Relaxed structures from a DFT study of these cases:
- a C dangling bond (backed by three Si) with added OH near the interface of SiO2 on the polar faces of 4H-SiC
- a C dangling bond (backed by three Si) near the interface of SiO2 on the polar faces of 4H-SiC

They can include metastable forms and reference structures, such as a clean host or a free molecule. Learned potentials proposed many of the starting structures, and made any amorphous part.

A periodic cell (C91H8O64Si120, charge +1, net moment 1 μB), relaxed in r2SCAN:
283
Lattice="11.0972 0 0 -0.4268 11.089 0 -0.8096 0.6209 25.9901" pbc="T T T"
C 4.054 4.656 0.489
C 4.931 1.65 0.648
C 3.157 7.65 0.596
C 7.95 1.071 0.733
C 0.97 5.328 0.717
C 6.158 6.884 0.696
C 8.27 9.055 0.699
C 2.305 10.584 0.741
C 10.842 0.146 0.752
C 1.879 2.408 0.752
C 10.002 3.083 0.781
C 7.027 3.914 0.775
C 9.182 6.094 0.8
C 0.181 8.312 0.807
C 5.294 9.838 0.774
Si 3.622 2.92 1.222
Si 2.752 5.878 1.154
Si 5.729 5.152 1.284
Si 7.845 7.345 1.348
Si 4.868 8.105 1.315
Si 7.019 10.349 1.264
Si 1.454 0.686 1.373
Si 6.584 2.2 1.351
Si 0.597 3.6 1.379
Si 8.726 4.339 1.393
Si 1.914 8.848 1.357
Si 9.964 9.54 1.381
Si 4.024 11.064 1.354
Si 9.621 1.395 1.49
Si -0.235 6.585 1.458
C 2.748 5.862 3.117
C 6.59 2.17 3.236
C 3.616 2.916 3.156
C 5.723 5.129 3.189
C 7.875 7.337 3.23
C 4.873 8.089 3.206
C 1.907 8.823 3.239
C 7.03 10.331 3.186
C 4.029 11.052 3.236
C 1.465 0.687 3.254
C 9.598 1.407 3.325
C 0.614 3.628 3.257
C 8.731 4.376 3.263
C -0.225 6.587 3.299
C 10.002 9.537 3.256
Si 5.302 3.406 3.841
Si 2.338 4.144 3.816
Si 4.444 6.359 3.819
Si 6.585 8.589 3.831
Si 6.164 0.447 3.859
Si 3.181 1.197 3.853
Si 0.206 1.913 3.918
Si 8.291 2.65 3.891
Si 10.439 4.856 3.898
Si 7.43 5.613 3.854
Si 1.498 7.088 3.853
Si 9.576 7.822 3.891
Si 3.608 9.325 3.868
Si 0.62 10.046 3.881
Si 8.72 10.771 3.896
C 5.31 3.395 5.742
C 2.341 4.139 5.731
C 7.439 5.61 5.746
C 4.452 6.357 5.725
C 1.492 7.086 5.748
C 6.588 8.579 5.732
C 6.168 0.43 5.752
C 3.182 1.186 5.757
C 0.199 1.911 5.792
C 8.294 2.645 5.77
C 10.44 4.861 5.773
C 9.583 7.822 5.771
C 3.608 9.318 5.761
C 0.62 10.044 5.774
C 8.723 10.768 5.776
Si 1.482 0.682 6.406
Si 9.578 1.409 6.39
Si 6.584 2.15 6.381
Si 3.611 2.905 6.388
Si 0.64 3.641 6.385
Si 8.725 4.373 6.378
Si 5.727 5.124 6.364
Si 2.762 5.856 6.384
Si -0.216 6.591 6.376
Si 7.863 7.34 6.366
Si 4.884 8.079 6.374
Si 1.908 8.81 6.393
Si 10.011 9.545 6.403
Si 7.014 10.29 6.397
Si 4.036 11.039 6.394
C 5.724 5.124 8.247
C 7.86 7.345 8.241
C 1.477 0.683 8.294
C 9.575 1.403 8.261
C 6.579 2.139 8.263
C 3.611 2.898 8.287
C 0.643 3.64 8.262
C 8.728 4.369 8.254
C 2.758 5.854 8.282
C -0.214 6.594 8.251
C 4.885 8.076 8.268
C 1.906 8.809 8.282
C 10.01 9.548 8.285
C 7.013 10.292 8.288
C 4.033 11.033 8.289
Si 6.991 3.868 8.847
Si 9.162 6.125 8.837
Si 7.873 0.928 8.925
Si 4.882 1.663 8.948
Si 1.91 2.412 8.933
Si 10.038 3.117 8.861
Si 4.033 4.619 8.926
Si 1.053 5.357 8.92
Si 6.164 6.841 8.898
Si 3.189 7.576 8.925
Si 0.198 8.312 8.91
Si 8.296 9.056 8.912
Si 5.309 9.794 8.929
Si 2.332 10.533 8.923
Si -0.664 11.277 8.917
C 10.049 3.103 10.721
C 6.982 3.857 10.697
C 9.16 6.128 10.684
C 7.877 0.931 10.834
C 1.906 2.419 10.836
C 4.036 4.618 10.831
C 1.05 5.352 10.827
C 6.164 6.838 10.793
C 3.192 7.577 10.828
C 0.192 8.305 10.799
C 8.294 9.053 10.804
C 5.308 9.792 10.832
C 2.325 10.533 10.809
C -0.67 11.284 10.807
C 4.878 1.659 10.874
Si 8.727 4.365 11.119
Si 1.469 0.685 11.424
Si 5.768 5.102 11.406
Si -0.261 6.571 11.414
Si 7.878 7.309 11.405
Si 1.893 8.809 11.434
Si 10.01 9.553 11.413
Si 9.583 1.435 11.472
Si 6.602 2.172 11.468
Si 3.598 2.911 11.515
Si 0.6 3.632 11.472
Si 2.761 5.854 11.47
Si 4.899 8.07 11.479
Si 7.018 10.288 11.456
Si 4.018 11.007 11.492
C 8.739 4.34 12.842
C 1.476 0.682 13.277
C 5.816 5.083 13.284
C -0.286 6.538 13.312
C 7.901 7.274 13.298
C 1.877 8.801 13.305
C 10.015 9.563 13.28
C 7.021 10.281 13.34
C 9.583 1.455 13.448
C 6.618 2.178 13.398
C 0.564 3.63 13.419
C 2.782 5.864 13.373
C 4.919 8.058 13.418
C 4.017 10.983 13.408
C 3.582 2.925 13.472
Si 7.635 5.443 13.821
Si 8.353 2.884 13.906
Si 10.193 4.799 13.873
Si 4.553 6.302 13.944
Si 1.419 7.079 13.916
Si 9.595 7.82 13.868
Si 0.617 10.05 13.903
Si 6.166 0.427 13.979
Si 3.163 1.151 13.979
Si 0.226 1.879 14.012
Si 5.346 3.416 13.982
Si 6.661 8.53 13.984
Si 8.727 10.779 13.956
Si 2.245 4.2 14.057
Si 3.555 9.219 14.052
C 8.716 4.414 15.169
H 1.255 7.154 15.362
O 9.538 7.948 15.497
O 0.67 10.217 15.546
O 6.05 0.406 15.589
O 2.96 1.028 15.608
O 5.51 3.624 15.611
O 4.792 6.162 15.571
O 6.988 8.561 15.614
O 8.731 10.516 15.586
O 0.437 1.666 15.668
O 1.985 4.479 15.668
O 3.327 8.933 15.664
Si 1.535 0.547 16.241
Si 8.485 9.004 16.159
H 8.696 4.455 16.255
Si 5.18 4.91 16.543
H 10.41 1.756 17.097
Si 2.389 5.122 17.112
O 2.433 6.738 17.105
Si 3.083 8.23 17.126
Si 6.227 0.712 17.153
O 7.451 1.753 17.3
O 3.87 4.559 17.419
O 6.268 5.271 17.674
O 8.753 8.935 17.725
O 4.89 1.411 17.753
O 4.548 8.15 17.789
O 1.225 11.495 17.838
O 10.017 1.5 17.943
O 6.095 10.37 17.866
O 2.098 9.097 18.072
O 1.484 4.551 18.323
Si 8.604 2.115 18.376
O 8.709 3.736 18.518
Si 5.583 9.038 18.645
O 8.939 6.441 18.698
Si 1.474 10.31 18.946
Si 8.392 7.949 18.954
Si 4.548 2.181 19.142
O 6.781 8.041 19.07
O 2.977 2.543 19.23
Si 5.873 5.013 19.27
O 5.469 3.457 19.409
Si 8.692 5.037 19.487
Si 1.87 3.639 19.624
O 0.052 9.996 19.633
H 4.825 5.909 19.748
O 8.158 1.387 19.755
O 4.841 9.535 19.977
O 7.221 5.192 20.148
O 0.509 2.942 20.162
O 2.49 10.646 20.184
O 4.954 1.142 20.306
O 9.07 8.528 20.29
O 9.791 4.819 20.644
Si 4.045 10.74 20.674
Si -0.992 9.648 20.815
O 2.452 4.551 20.859
Si 8.665 1.11 21.258
Si -0.524 3.544 21.271
O 9.245 10.925 21.322
O 9.517 2.416 21.709
O 1.034 6.587 21.656
Si 1.652 5.16 22.133
O -0.171 8.991 22.056
O 7.343 0.892 22.192
O 4.511 10.634 22.227
O 0.41 4.139 22.477
Si 0.279 7.581 22.688
Si 5.609 11.512 23.045
O 10.026 6.804 23.196
O 2.534 5.401 23.469
O 5.208 1.562 23.805
O 1.385 7.791 23.848
O 8.816 4.511 24.098
O 9.707 2.09 24.304
O 4.225 3.727 24.271
O 5.042 6.059 24.284
O 4.006 8.331 24.298
O 6.711 8.269 24.285
O 2.308 10.14 24.291
O 8.719 10.407 24.343
O 6.16 10.685 24.315
O -0.017 11.383 24.294
O 2.633 1.628 24.374
Si 9.607 5.913 24.461
Si 3.683 5.184 24.584
Si 4.1 2.22 24.747
Si 2.461 8.593 24.717
Si 5.333 7.56 24.816
Si 7.304 9.704 24.838
Si 10.046 0.619 24.876
H 9.918 9.201 24.877
Si 1.478 11.366 24.881
Si 8.756 3.178 25.041
O 7.409 2.187 25.33
O -0.087 5.679 25.292
O 8.542 6.772 25.352
O -0.463 8.773 25.377
H 0.987 3.04 25.646
H 6.245 4.517 25.67
H 4.453 10.47 25.671

A periodic cell (C91H8O64Si120), relaxed in r2SCAN:
283
Lattice="11.0972 0 0 -0.4268 11.089 0 -0.8096 0.6209 25.9901" pbc="T T T"
C 4.065 4.652 0.49
C 4.934 1.647 0.643
C 3.178 7.64 0.594
C 7.968 1.061 0.722
C 0.974 5.323 0.72
C 6.173 6.881 0.69
C 8.287 9.052 0.69
C 10.85 0.14 0.766
C 1.886 2.402 0.756
C 10.01 3.083 0.784
C 7.039 3.909 0.773
C 9.184 6.075 0.811
C 0.179 8.303 0.808
C 5.307 9.835 0.78
C 2.321 10.58 0.754
Si 3.629 2.916 1.225
Si 2.757 5.871 1.151
Si 6.6 2.193 1.336
Si 5.744 5.148 1.282
Si 7.866 7.341 1.341
Si 4.885 8.1 1.316
Si 1.914 8.831 1.336
Si 7.039 10.341 1.262
Si 1.462 0.682 1.38
Si 0.606 3.601 1.381
Si 8.737 4.337 1.407
Si -0.226 6.587 1.45
Si 9.975 9.531 1.391
Si 4.039 11.059 1.36
Si 9.632 1.394 1.491
C 2.751 5.858 3.114
C 6.597 2.163 3.227
C 3.622 2.913 3.156
C 5.73 5.126 3.186
C 7.88 7.334 3.227
C 4.879 8.084 3.205
C 1.904 8.816 3.225
C 7.037 10.326 3.185
C 4.035 11.049 3.238
C 1.47 0.682 3.258
C 9.602 1.404 3.327
C 0.619 3.623 3.261
C 8.733 4.364 3.275
C -0.227 6.58 3.296
C 10.002 9.538 3.267
Si 5.312 3.4 3.835
Si 2.342 4.14 3.815
Si 4.449 6.353 3.815
Si 1.497 7.082 3.846
Si 6.593 8.584 3.829
Si 6.172 0.441 3.856
Si 3.187 1.193 3.854
Si 0.211 1.909 3.919
Si 8.297 2.643 3.893
Si 10.443 4.852 3.898
Si 7.438 5.608 3.852
Si 9.581 7.818 3.89
Si 3.609 9.318 3.86
Si 0.622 10.04 3.879
Si 8.726 10.768 3.899
C 5.314 3.391 5.739
C 2.344 4.136 5.73
C 7.442 5.607 5.745
C 4.454 6.353 5.723
C 1.494 7.083 5.744
C 6.59 8.576 5.732
C 6.17 0.427 5.75
C 3.185 1.183 5.757
C 0.201 1.907 5.794
C 8.296 2.64 5.773
C 10.443 4.858 5.774
C 9.585 7.818 5.772
C 3.608 9.313 5.755
C 0.623 10.04 5.773
C 8.724 10.766 5.779
Si 1.483 0.679 6.404
Si 9.579 1.405 6.39
Si 6.585 2.147 6.379
Si 3.614 2.903 6.385
Si 0.641 3.638 6.383
Si 8.726 4.37 6.375
Si 5.73 5.121 6.36
Si 2.764 5.854 6.38
Si -0.216 6.588 6.374
Si 7.864 7.338 6.364
Si 4.885 8.076 6.369
Si 1.909 8.807 6.389
Si 10.011 9.542 6.4
Si 7.015 10.288 6.395
Si 4.038 11.036 6.389
C 5.727 5.12 8.245
C 7.862 7.341 8.241
C 1.48 0.679 8.294
C 9.578 1.4 8.262
C 6.581 2.135 8.262
C 3.614 2.895 8.286
C 0.645 3.637 8.262
C 8.73 4.366 8.253
C 2.76 5.85 8.28
C -0.212 6.591 8.25
C 4.887 8.072 8.266
C 1.907 8.805 8.28
C 10.012 9.545 8.285
C 7.014 10.288 8.288
C 4.035 11.029 8.287
Si 6.992 3.866 8.843
Si 9.162 6.123 8.833
Si 7.874 0.926 8.92
Si 4.883 1.66 8.942
Si 1.911 2.409 8.928
Si 10.039 3.115 8.857
Si 4.034 4.617 8.921
Si 1.053 5.355 8.915
Si 6.164 6.839 8.893
Si 3.189 7.574 8.919
Si 0.198 8.31 8.906
Si 8.297 9.055 8.908
Si 5.309 9.792 8.925
Si 2.332 10.531 8.919
Si -0.664 11.275 8.914
C 10.05 3.101 10.718
C 6.984 3.854 10.695
C 9.161 6.125 10.682
C 7.877 0.928 10.832
C 1.907 2.415 10.835
C 4.037 4.615 10.829
C 1.051 5.349 10.825
C 6.165 6.835 10.791
C 3.192 7.574 10.826
C 0.193 8.302 10.797
C 8.295 9.051 10.803
C 5.309 9.79 10.831
C 2.326 10.53 10.808
C -0.669 11.28 10.806
C 4.879 1.656 10.872
Si 8.731 4.36 11.114
Si 1.472 0.681 11.418
Si 5.77 5.098 11.4
Si -0.258 6.567 11.407
Si 7.881 7.305 11.398
Si 1.896 8.805 11.427
Si 10.012 9.549 11.407
Si 7.02 10.284 11.449
Si 9.586 1.431 11.463
Si 6.605 2.169 11.46
Si 3.6 2.906 11.507
Si 0.603 3.627 11.464
Si 2.764 5.85 11.463
Si 4.901 8.065 11.472
Si 4.02 11.003 11.486
C 8.737 4.341 12.839
C 1.475 0.68 13.275
C 5.814 5.083 13.282
C -0.286 6.537 13.309
C 7.899 7.274 13.296
C 1.877 8.799 13.302
C 10.015 9.561 13.277
C 7.02 10.281 13.338
C 9.582 1.454 13.445
C 6.618 2.178 13.395
C 0.563 3.628 13.418
C 2.781 5.862 13.37
C 4.918 8.056 13.416
C 4.017 10.982 13.408
C 3.581 2.923 13.47
Si 7.635 5.441 13.814
Si 8.354 2.882 13.897
Si 10.194 4.796 13.866
Si 4.552 6.3 13.937
Si 1.419 7.076 13.908
Si 9.595 7.817 13.862
Si 0.617 10.047 13.896
Si 8.727 10.778 13.948
Si 6.167 0.427 13.973
Si 3.162 1.149 13.973
Si 0.224 1.876 14.005
Si 5.346 3.414 13.974
Si 6.66 8.528 13.976
Si 3.555 9.217 14.044
Si 2.245 4.197 14.05
C 8.718 4.41 15.165
H 1.258 7.152 15.355
O 9.537 7.946 15.493
O 0.669 10.212 15.543
O 6.054 0.415 15.588
O 2.956 1.028 15.606
O 5.506 3.622 15.608
O 4.785 6.162 15.568
O 6.985 8.561 15.611
O 8.731 10.515 15.582
O 0.428 1.661 15.667
O 1.986 4.477 15.666
O 3.327 8.935 15.662
Si 8.483 9.003 16.15
Si 1.529 0.544 16.234
H 8.698 4.45 16.251
Si 5.177 4.91 16.535
H 10.391 1.735 17.099
Si 2.387 5.122 17.107
O 2.432 6.738 17.107
Si 3.077 8.232 17.12
Si 6.217 0.723 17.151
O 7.44 1.762 17.318
O 3.869 4.56 17.419
O 4.877 1.425 17.746
O 6.265 5.273 17.668
O 8.748 8.935 17.718
O 4.539 8.157 17.794
O 1.215 11.493 17.834
O 6.08 10.381 17.87
O 10.005 1.5 17.954
O 2.089 9.095 18.069
O 1.482 4.558 18.324
Si 8.597 2.123 18.389
O 8.71 3.744 18.524
Si 5.574 9.046 18.645
O 8.936 6.446 18.706
Si 8.386 7.955 18.95
Si 1.467 10.31 18.942
Si 4.539 2.191 19.138
O 6.774 8.047 19.065
O 2.971 2.559 19.245
Si 5.867 5.02 19.262
O 5.464 3.465 19.408
Si 8.688 5.043 19.495
Si 1.865 3.659 19.635
O 0.051 9.994 19.642
H 4.821 5.917 19.74
O 8.149 1.413 19.776
O 4.839 9.539 19.983
O 7.213 5.199 20.147
O 0.506 2.96 20.177
O 2.487 10.652 20.175
O 4.951 1.147 20.294
O 9.059 8.538 20.286
O 9.78 4.823 20.658
Si 4.04 10.748 20.672
Si 10.093 9.654 20.819
O 2.444 4.585 20.861
Si 8.655 1.12 21.278
Si -0.527 3.556 21.294
O 9.237 10.936 21.312
O 9.521 2.42 21.733
O 1.033 6.622 21.685
Si 1.654 5.191 22.148
O -0.202 8.997 22.071
O 7.33 0.894 22.205
O 4.491 10.652 22.225
O 0.42 4.16 22.485
Si 0.241 7.589 22.718
Si 5.598 11.503 23.066
O 10 6.784 23.194
O 2.544 5.455 23.474
O 5.205 1.562 23.823
O 1.318 7.849 23.9
O 8.858 4.463 24.049
O 4.175 3.718 24.242
O 9.838 2.115 24.339
O 5.071 6.034 24.29
O 4.01 8.278 24.27
O 6.735 8.262 24.278
O 2.354 10.136 24.317
O 8.639 10.535 24.29
O 6.111 10.634 24.315
O 2.611 1.619 24.365
O -0.018 11.233 24.357
Si 9.588 5.887 24.465
Si 3.691 5.188 24.589
Si 4.081 2.219 24.749
Si 2.486 8.577 24.725
Si 5.362 7.545 24.81
Si 7.326 9.711 24.826
Si 10.043 0.613 24.895
H -0.454 9.44 24.855
Si 1.501 11.35 24.906
Si 8.812 3.167 25.039
O 7.479 2.147 25.31
O -0.098 5.679 25.287
O 8.448 6.628 25.353
O -0.767 8.682 25.369
H 0.99 3.036 25.652
H 6.276 4.523 25.668
H 4.466 10.469 25.678

A periodic cell (C91H8O64Si120), relaxed in r2SCAN:
283
Lattice="11.0972 0 0 -0.4268 11.089 0 -0.8096 0.6209 25.9901" pbc="T T T"
C 4.062 4.651 0.494
C 4.937 1.646 0.641
C 3.164 7.641 0.598
C 10.855 0.122 0.748
C 7.961 1.056 0.725
C 0.967 5.318 0.724
C 6.165 6.88 0.688
C 8.29 9.048 0.684
C 2.316 10.575 0.736
C 1.885 2.397 0.75
C 10.007 3.073 0.778
C 7.034 3.904 0.776
C 9.177 6.069 0.81
C 5.303 9.829 0.777
C 0.179 8.295 0.851
Si 3.627 2.91 1.223
Si 2.752 5.866 1.158
Si 6.598 2.188 1.343
Si 5.741 5.146 1.285
Si 7.862 7.339 1.338
Si 4.879 8.098 1.319
Si 7.037 10.335 1.258
Si 4.033 11.055 1.35
Si 1.458 0.673 1.367
Si 0.602 3.591 1.375
Si 8.733 4.328 1.403
Si 1.908 8.844 1.355
Si 9.977 9.529 1.401
Si 9.635 1.378 1.48
Si -0.238 6.579 1.46
C 2.748 5.854 3.117
C 6.594 2.16 3.231
C 3.62 2.909 3.155
C 5.727 5.123 3.188
C 7.877 7.33 3.226
C 4.876 8.081 3.206
C 1.907 8.814 3.237
C 7.034 10.321 3.184
C 4.032 11.044 3.233
C 1.469 0.677 3.251
C 9.601 1.397 3.321
C 0.617 3.618 3.257
C 8.732 4.361 3.272
C -0.23 6.572 3.306
C 9.999 9.534 3.272
Si 3.184 1.188 3.85
Si 5.309 3.397 3.836
Si 2.339 4.134 3.814
Si 4.447 6.35 3.817
Si 6.591 8.58 3.829
Si 6.169 0.437 3.854
Si 0.209 1.903 3.914
Si 8.296 2.638 3.89
Si 10.441 4.845 3.9
Si 7.437 5.604 3.852
Si 1.494 7.078 3.85
Si 9.578 7.813 3.893
Si 3.609 9.316 3.864
Si 0.62 10.038 3.881
Si 8.723 10.764 3.899
C 6.168 0.424 5.749
C 5.312 3.388 5.739
C 2.342 4.133 5.729
C 7.441 5.604 5.745
C 4.452 6.351 5.724
C 1.492 7.08 5.747
C 6.589 8.572 5.732
C 3.183 1.18 5.755
C 0.2 1.903 5.791
C 8.296 2.636 5.771
C 10.441 4.853 5.776
C 9.583 7.815 5.774
C 3.608 9.311 5.758
C 0.622 10.037 5.775
C 8.722 10.764 5.78
Si 1.481 0.676 6.403
Si 9.578 1.403 6.389
Si 6.584 2.144 6.377
Si 3.612 2.9 6.384
Si 0.639 3.634 6.383
Si 8.725 4.367 6.375
Si 5.728 5.118 6.36
Si 2.762 5.85 6.381
Si -0.218 6.584 6.375
Si 7.862 7.335 6.365
Si 4.884 8.073 6.37
Si 1.907 8.805 6.39
Si 10.009 9.54 6.401
Si 7.013 10.285 6.395
Si 4.036 11.034 6.389
C 5.725 5.118 8.245
C 7.861 7.339 8.241
C 1.479 0.677 8.294
C 9.577 1.399 8.261
C 6.58 2.134 8.261
C 3.613 2.893 8.285
C 0.644 3.634 8.262
C 8.729 4.364 8.253
C 2.758 5.848 8.281
C -0.214 6.588 8.251
C 4.886 8.07 8.267
C 1.906 8.803 8.281
C 10.01 9.543 8.285
C 7.013 10.286 8.288
C 4.034 11.028 8.287
Si 6.991 3.865 8.843
Si 9.161 6.12 8.833
Si 7.873 0.924 8.919
Si 4.882 1.658 8.942
Si 1.909 2.408 8.928
Si 10.038 3.113 8.856
Si 4.033 4.615 8.921
Si 1.052 5.353 8.915
Si 6.163 6.837 8.893
Si 3.188 7.572 8.92
Si 0.197 8.308 8.906
Si 8.295 9.053 8.908
Si 5.308 9.79 8.925
Si 2.331 10.53 8.919
Si -0.665 11.273 8.913
C 10.049 3.1 10.718
C 6.983 3.853 10.695
C 9.16 6.124 10.683
C 7.877 0.927 10.831
C 1.906 2.414 10.835
C 4.036 4.615 10.829
C 1.05 5.348 10.826
C 6.165 6.834 10.791
C 3.192 7.573 10.827
C 0.192 8.301 10.798
C 8.295 9.05 10.803
C 5.308 9.789 10.83
C 2.326 10.529 10.808
C -0.669 11.28 10.806
C 4.879 1.655 10.872
Si 8.73 4.359 11.114
Si 1.471 0.68 11.418
Si 5.77 5.097 11.4
Si -0.259 6.566 11.407
Si 7.88 7.304 11.398
Si 1.895 8.804 11.427
Si 10.012 9.548 11.407
Si 7.019 10.284 11.449
Si 9.585 1.43 11.462
Si 6.604 2.168 11.46
Si 3.6 2.906 11.507
Si 0.602 3.627 11.465
Si 2.763 5.849 11.463
Si 4.9 8.065 11.472
Si 4.02 11.002 11.485
C 8.736 4.341 12.839
C 1.475 0.68 13.275
C 5.813 5.083 13.281
C -0.287 6.537 13.31
C 7.899 7.274 13.296
C 1.877 8.799 13.302
C 10.014 9.562 13.277
C 7.02 10.281 13.338
C 9.582 1.455 13.443
C 6.617 2.178 13.395
C 0.563 3.629 13.419
C 2.781 5.862 13.371
C 4.917 8.057 13.415
C 4.018 10.982 13.408
C 3.581 2.923 13.47
Si 7.634 5.441 13.813
Si 8.353 2.882 13.897
Si 10.193 4.796 13.866
Si 4.552 6.301 13.937
Si 1.419 7.076 13.909
Si 9.594 7.818 13.862
Si 0.616 10.048 13.896
Si 8.727 10.779 13.946
Si 6.167 0.427 13.973
Si 3.162 1.149 13.971
Si 0.224 1.877 14.004
Si 5.346 3.414 13.974
Si 6.66 8.529 13.976
Si 3.555 9.217 14.042
Si 2.244 4.197 14.052
C 8.717 4.41 15.164
H 1.258 7.151 15.356
O 9.536 7.948 15.494
O 0.67 10.215 15.544
O 6.056 0.418 15.589
O 2.958 1.03 15.604
O 5.508 3.623 15.607
O 4.787 6.162 15.568
O 6.984 8.564 15.61
O 8.731 10.519 15.58
O 0.429 1.663 15.666
O 1.988 4.477 15.67
O 3.327 8.937 15.66
Si 8.482 9.006 16.148
Si 1.532 0.548 16.231
H 8.697 4.45 16.25
Si 5.181 4.911 16.535
H 10.395 1.74 17.1
Si 2.392 5.125 17.109
O 2.435 6.741 17.107
Si 3.078 8.236 17.118
Si 6.219 0.731 17.151
O 7.445 1.768 17.316
O 3.873 4.563 17.421
O 4.881 1.44 17.742
O 6.269 5.275 17.668
O 8.747 8.944 17.716
O 4.541 8.162 17.792
O 1.223 11.503 17.831
O 6.076 10.39 17.875
O 10.01 1.509 17.957
O 2.091 9.101 18.067
O 1.491 4.566 18.333
Si 8.6 2.131 18.389
O 8.715 3.753 18.524
Si 5.573 9.052 18.646
O 8.94 6.457 18.704
Si 8.385 7.965 18.947
Si 1.471 10.318 18.937
Si 4.546 2.198 19.139
O 6.773 8.052 19.062
O 2.979 2.568 19.256
Si 5.874 5.026 19.263
O 5.471 3.471 19.414
Si 8.694 5.053 19.493
Si 1.873 3.669 19.644
O 0.05 10.003 19.626
H 4.827 5.924 19.738
O 8.149 1.425 19.776
O 4.837 9.539 19.986
O 7.22 5.209 20.146
O 0.515 2.971 20.187
O 2.488 10.658 20.173
O 4.96 1.147 20.287
O 9.055 8.553 20.282
O 9.791 4.84 20.655
Si 4.042 10.753 20.672
Si 10.093 9.671 20.805
O 2.449 4.596 20.874
Si 8.658 1.132 21.277
Si -0.524 3.569 21.296
O 9.247 10.955 21.301
O 9.517 2.439 21.728
O 1.056 6.642 21.701
O -0.194 9.002 22.044
O 7.335 0.893 22.201
Si 1.662 5.2 22.16
O 4.49 10.661 22.226
O 0.417 4.181 22.491
Si 0.22 7.598 22.697
Si 5.603 11.51 23.064
O 9.987 6.795 23.195
O 2.541 5.485 23.49
O 5.227 1.587 23.809
O 1.229 7.867 23.965
O 8.845 4.46 24.055
O 4.155 3.72 24.235
O 9.787 2.088 24.331
O 5.079 6.023 24.296
O 3.983 8.239 24.254
O 6.717 8.264 24.271
O 2.348 10.125 24.299
O 8.619 10.531 24.256
O 6.096 10.634 24.317
O 0.003 11.342 24.274
O 2.644 1.602 24.359
Si 9.572 5.882 24.462
Si 3.692 5.189 24.598
Si 4.095 2.218 24.745
Si 2.48 8.581 24.733
Si 5.354 7.539 24.808
Si 7.322 9.713 24.816
Si 1.487 11.347 24.877
Si 9.633 11.664 24.861
Si 8.792 3.151 25.035
H -0.009 8.399 25.022
O 7.442 2.161 25.317
O -0.107 5.709 25.282
O 8.456 6.655 25.348
O -0.768 8.873 25.398
H 0.99 3.026 25.645
H 6.267 4.514 25.672
H 4.464 10.461 25.674
